Relaxed crystal structures

B2O3 (Fdd2), relaxed in r2SCAN:
{"group": "Fdd2", "cell": {"a": 3.59, "b": 15.047, "c": 7.947}, "sites": [["B", "16b", -0.0296, 0.0833, -0.0725], ["O", "8a", 0, 0, -0.0077], ["O", "16b", 0.0715, 0.1559, 0.0202]]}

PbF2 (P-62m), relaxed in r2SCAN:
{"group": "P-62m", "cell": {"a": 6.529, "c": 3.781}, "sites": [["Pb", "1b", 0, 0, 0.5], ["Pb", "2c", "1/3", "2/3", 0], ["F", "3f", 0.2577, 0, 0], ["F", "3g", 0.5869, 0, 0.5]]}

PbF2 (Amm2), relaxed in r2SCAN:
{"group": "Amm2", "cell": {"a": 3.79, "b": 11.138, "c": 6.761}, "sites": [["Pb", "2a", 0, 0, 0], ["Pb", "4e", 0.5, 0.1663, 0.4871], ["F", "2a", 0, 0, 0.413], ["F", "2b", 0.5, 0, 0.7572], ["F", "4d", 0, 0.2183, 0.8428], ["F", "4e", 0.5, 0.1303, 0.1405]]}

PbBOF3 (P21), relaxed in r2SCAN:
{"group": "P2_1", "cell": {"a": 4.464, "b": 4.294, "c": 7.722, "beta": 108.02}, "sites": [["Pb", "2a", 0.8646, 0.25, 0.1803], ["B", "2a", 0.5207, 0.6916, 0.4177], ["O", "2a", 0.4934, 0.3615, 0.4276], ["F", "2a", 0.2721, 0.2712, 0.0067], ["F", "2a", 0.2926, 0.793, 0.2496], ["F", "2a", 0.8208, 0.7584, 0.3856]]}

PbB2O3F2 (P3), relaxed in r2SCAN:
{"group": "P3", "cell": {"a": 4.4, "c": 5.115}, "sites": [["Pb", "1a", 0, 0, 0], ["B", "1b", "1/3", "2/3", 0.4144], ["B", "1c", "2/3", "1/3", 0.4901], ["O", "3d", 0.0015, 0.6232, 0.4059], ["F", "1b", "1/3", "2/3", 0.9349], ["F", "1c", "2/3", "1/3", 0.7754]]}

Pb2(BO3)F (Cm), relaxed in r2SCAN:
{"group": "Cm", "cell": {"a": 9.12, "b": 5.234, "c": 5.03, "beta": 92.26}, "sites": [["Pb", "2a", 0, 0, 0], ["Pb", "2a", 0.3365, 0, 0.4188], ["B", "2a", 0.6608, 0, 0.1266], ["O", "2a", 0.5098, 0, 0.1125], ["O", "4b", 0.2345, 0.2719, 0.117], ["F", "2a", 0.003, 0, 0.454]]}

Pb2(BO3)F (P3m1), relaxed in PBEsol:
{"group": "P3m1", "cell": {"a": 5.253, "c": 4.936}, "sites": [["Pb", "1a", 0, 0, 0], ["Pb", "1b", "1/3", "2/3", 0.4182], ["B", "1c", "2/3", "1/3", 0.1196], ["O", "3d", 0.5154, 0.4846, 0.1079], ["F", "1a", 0, 0, 0.4703]]}

PbBO2F (P21), relaxed in r2SCAN:
{"group": "P2_1", "cell": {"a": 4.066, "b": 4.266, "c": 8.629, "beta": 103.7}, "sites": [["Pb", "2a", 0.7829, 0.25, 0.1804], ["B", "2a", 0.5333, 0.8111, 0.4253], ["O", "2a", 0.5963, 0.7158, 0.2892], ["O", "2a", 0.525, 0.1354, 0.4487], ["F", "2a", 0.2635, 0.2147, 0.0147]]}

Pb3(BO3)F3 (P1), relaxed in r2SCAN:
{"group": "P1", "cell": {"a": 4.861, "b": 4.976, "c": 8.97, "alpha": 90.92, "beta": 73.7, "gamma": 120.62}, "sites": [["Pb", "1a", 0.3333, 0.6667, 0.195], ["Pb", "1a", 0.8823, 0.4588, 0.8584], ["Pb", "1a", -0.2201, -0.1588, 0.5334], ["B", "1a", 0.1371, 0.0884, 0.0302], ["O", "1a", 0.3964, 0.1006, 0.0703], ["O", "1a", 0.1816, 0.375, -0.0154], ["O", "1a", 0.8546, 0.8054, 0.0341], ["F", "1a", 0.7232, 0.0602, 0.3432], ["F", "1a", 0.4814, 0.9622, 0.7217], ["F", "1a", 0.2488, 0.4199, 0.5431]]}

Pb(BF4)F (Cm), relaxed in r2SCAN:
{"group": "Cm", "cell": {"a": 9.117, "b": 5.165, "c": 4.488, "beta": 111.36}, "sites": [["Pb", "2a", 0, 0, 0], ["B", "2a", 0.376, 0, 0.3417], ["F", "2a", 0.0811, 0, 0.5498], ["F", "2a", 0.4189, 0, 0.6703], ["F", "2a", 0.5097, 0, 0.2612], ["F", "4b", 0.2821, 0.2194, 0.2065]]}

PbB2O2F4 (P1), relaxed in r2SCAN:
{"group": "P1", "cell": {"a": 6.048, "b": 4.38, "c": 4.897, "alpha": 64.43, "beta": 80.5, "gamma": 70.32}, "sites": [["Pb", "1a", 0.486, 0.201, 0.157], ["B", "1a", 0.1109, 0.9622, -0.0953], ["B", "1a", 0.8894, 0.59, -0.1487], ["O", "1a", 0.0929, 0.6499, -0.1024], ["O", "1a", 0.9063, 0.2475, -0.1256], ["F", "1a", 0.2275, 0.8392, 0.1944], ["F", "1a", 0.2947, 1.0777, 0.6859], ["F", "1a", 0.7072, 0.6453, 0.0897], ["F", "1a", 0.7777, 0.8577, 0.5762]]}

PbF2 (P63mc), relaxed in r2SCAN:
{"group": "P6_3mc", "cell": {"a": 4.126, "c": 6.833}, "sites": [["Pb", "2b", "1/3", "2/3", 0], ["F", "2a", 0, 0, 0.1083], ["F", "2b", "1/3", "2/3", 0.3478]]}

Pb2(BO3)F (Cm), relaxed in HSE06:
{"group": "Cm", "cell": {"a": 9.398, "b": 5.212, "c": 5.153, "beta": 94.87}, "sites": [["Pb", "2a", 0, 0, 0], ["Pb", "2a", 0.336, 0, 0.4007], ["B", "2a", 0.6425, 0, 0.124], ["O", "2a", 0.4948, 0, 0.1017], ["O", "4b", 0.211, 0.2687, 0.12], ["F", "2a", -0.0152, 0, 0.4365]]}

PbF2 (P63mc), relaxed in PBEsol:
{"group": "P6_3mc", "cell": {"a": 4.098, "c": 6.958}, "sites": [["Pb", "2b", "1/3", "2/3", 0], ["F", "2a", 0, 0, 0.1017], ["F", "2b", "1/3", "2/3", 0.3426]]}
